Relaxed structures: Cmcm LaRh(010) on F-43m ErAuSn(110)

6 cells of LaRh(010) on 3 of ErAuSn(110), with [001] along [1-1-2]; the film is strained by −1.1% and −3.7% in the plane and +3.9% along its normal. The learned potential PET-MAD placed the film on the substrate, for up to three pairs of terminations. DFT then relaxed up to 6 Å on each side of the interface, with the rest of the substrate held and the rest of the film rigid, and the same atoms of each slab alone.

The interface (30 Au, 30 Er, 24 La, 24 Rh and 30 Sn atoms), relaxed in r2SCAN+rVV10:
138
Lattice="4.6795 6.6178 0 -9.3589 6.6178 0 0 0 46.08" pbc="T T F"
Sn -7.021 6.569 6.604
Sn -2.341 6.569 6.604
Sn 2.338 6.569 6.604
Au -0.001 1.525 6.789
Er -2.343 3.335 6.813
Er 2.337 3.335 6.813
Au -4.681 8.143 6.789
Au -0.001 8.143 6.789
Er -2.343 9.952 6.813
Er 0 0.027 9.14
Sn -4.68 3.334 9.148
Sn 0 3.334 9.148
Er -4.679 6.645 9.14
Er 0 6.645 9.14
Sn -4.68 9.952 9.148
Au -7.019 4.988 9.173
Au -2.339 4.988 9.173
Au 2.34 4.988 9.173
Au 0 1.654 11.54
Er -2.34 3.309 11.54
Er 2.34 3.309 11.54
Sn -7.019 6.618 11.54
Sn -2.34 6.618 11.54
Sn 2.34 6.618 11.54
Au -4.679 8.272 11.54
Au 0 8.272 11.54
Er -2.34 9.927 11.54
Er 0 0 13.88
Sn -4.679 3.309 13.88
Sn 0 3.309 13.88
Au -7.019 4.963 13.88
Au -2.34 4.963 13.88
Au 2.34 4.963 13.88
Er -4.679 6.618 13.88
Er 0 6.618 13.88
Sn -4.679 9.927 13.88
Au 0 1.654 16.219
Er -2.34 3.309 16.219
Er 2.34 3.309 16.219
Sn -7.019 6.618 16.219
Sn -2.34 6.618 16.219
Sn 2.34 6.618 16.219
Au -4.679 8.272 16.219
Au 0 8.272 16.219
Er -2.34 9.927 16.219
Er 0 0 18.559
Sn -4.679 3.309 18.559
Sn 0 3.309 18.559
Au -7.019 4.963 18.559
Au -2.34 4.963 18.559
Au 2.34 4.963 18.559
Er -4.679 6.618 18.559
Er 0 6.618 18.559
Sn -4.679 9.927 18.559
Au 0 1.654 20.899
Er -2.34 3.309 20.899
Er 2.34 3.309 20.899
Sn -7.019 6.618 20.899
Sn -2.34 6.618 20.899
Sn 2.34 6.618 20.899
Au -4.679 8.272 20.899
Au 0 8.272 20.899
Er -2.34 9.927 20.899
Er 0 0 23.238
Sn -4.679 3.309 23.238
Sn 0 3.309 23.238
Au -7.019 4.963 23.238
Au -2.34 4.963 23.238
Au 2.34 4.963 23.238
Er -4.679 6.618 23.238
Er 0 6.618 23.238
Sn -4.679 9.927 23.238
Sn 2.342 6.644 25.549
Au -4.706 8.221 25.535
Au 0.005 8.301 25.5
Au 0.015 1.686 25.558
Er 2.353 3.359 25.635
Sn -7.048 6.596 25.6
Sn -2.393 6.592 25.625
Er -2.363 9.918 25.567
Er -2.317 3.369 25.691
Er -0.05 6.638 27.757
Er 4.577 6.592 27.846
Sn -4.627 9.912 27.819
Sn -0.046 9.811 27.868
Sn 0.104 3.271 28.028
Au 2.294 5.067 27.993
Er -4.868 6.653 28.007
Au -2.411 11.553 28.009
Au -2.426 5.043 28.178
La -2.229 2.344 30.233
La -2.747 7.979 30.251
Rh -0.16 8.257 30.356
La -6.254 9.946 30.517
Rh 3.139 6.233 30.612
Rh -3.45 10.62 30.619
La -5.261 4.462 30.721
La 0.229 5.412 30.675
La -8.046 6.658 30.725
Rh 0.461 2.589 30.786
Rh -2.576 5.163 31.013
Rh -5.349 7.196 31.058
Rh -1.26 6.863 32.934
Rh -0.632 1.143 32.998
Rh -4.42 9.051 32.982
Rh -3.68 3.412 33.067
Rh 1.676 4.411 33.063
Rh -6.788 5.579 33.17
La -3.998 6.241 33.649
La 1.412 7.281 33.599
La -4.9 11.676 33.632
La -1.021 3.897 33.677
La -1.765 9.445 33.707
La -7.199 8.351 33.764
La -0.573 1.204 36.323
La -3.693 3.41 36.323
La 1.767 4.513 36.323
La -6.812 5.616 36.323
La -1.353 6.719 36.323
La -4.473 8.925 36.323
Rh -0.961 3.963 36.869
Rh -4.08 6.169 36.869
Rh 1.379 7.272 36.869
Rh -7.2 8.375 36.869
Rh -1.741 9.478 36.869
Rh -4.86 11.684 36.869
Rh -2.128 2.307 38.931
Rh -5.247 4.513 38.931
Rh 0.212 5.615 38.931
Rh -8.367 6.718 38.931
Rh -2.908 7.821 38.931
Rh -6.027 10.027 38.931
La 0.601 2.857 39.526
La -2.518 5.063 39.526
La 2.941 6.166 39.526
La -5.638 7.268 39.526
La -0.178 8.371 39.526
La -3.298 10.577 39.526

The strained slab of Cmcm LaRh(010) alone (24 La and 24 Rh atoms), relaxed in r2SCAN+rVV10:
48
Lattice="4.6795 6.6178 0 -9.3589 6.6178 0 0 0 22.4" pbc="T T F"
La -2.143 2.272 6.593
La -5.262 4.478 6.593
La 0.197 5.581 6.593
La -8.382 6.684 6.593
La -2.923 7.787 6.593
La -6.042 9.992 6.593
Rh 0.587 2.823 7.219
Rh -2.533 5.029 7.219
Rh 2.927 6.132 7.219
Rh -5.652 7.235 7.219
Rh -0.193 8.338 7.219
Rh -3.313 10.544 7.219
Rh -0.583 1.169 9.238
Rh -3.703 3.375 9.238
Rh 1.756 4.478 9.238
Rh -6.822 5.581 9.238
Rh -1.363 6.684 9.238
Rh -4.483 8.89 9.238
La -0.973 3.926 9.834
La -4.093 6.132 9.834
La 1.367 7.235 9.834
La -7.212 8.338 9.834
La -1.753 9.441 9.834
La -4.872 11.647 9.834
La -0.583 1.168 12.506
La -3.703 3.374 12.506
La 1.757 4.477 12.506
La -6.822 5.58 12.506
La -1.363 6.683 12.506
La -4.483 8.889 12.506
Rh -0.971 3.927 13.052
Rh -4.09 6.133 13.052
Rh 1.369 7.236 13.052
Rh -7.21 8.339 13.052
Rh -1.751 9.442 13.052
Rh -4.87 11.648 13.052
Rh -2.138 2.27 15.113
Rh -5.257 4.476 15.113
Rh 0.202 5.579 15.113
Rh -8.377 6.682 15.113
Rh -2.918 7.785 15.113
Rh -6.037 9.991 15.113
La 0.592 2.82 15.708
La -2.528 5.026 15.708
La 2.931 6.129 15.708
La -5.648 7.232 15.708
La -0.188 8.335 15.708
La -3.308 10.541 15.708
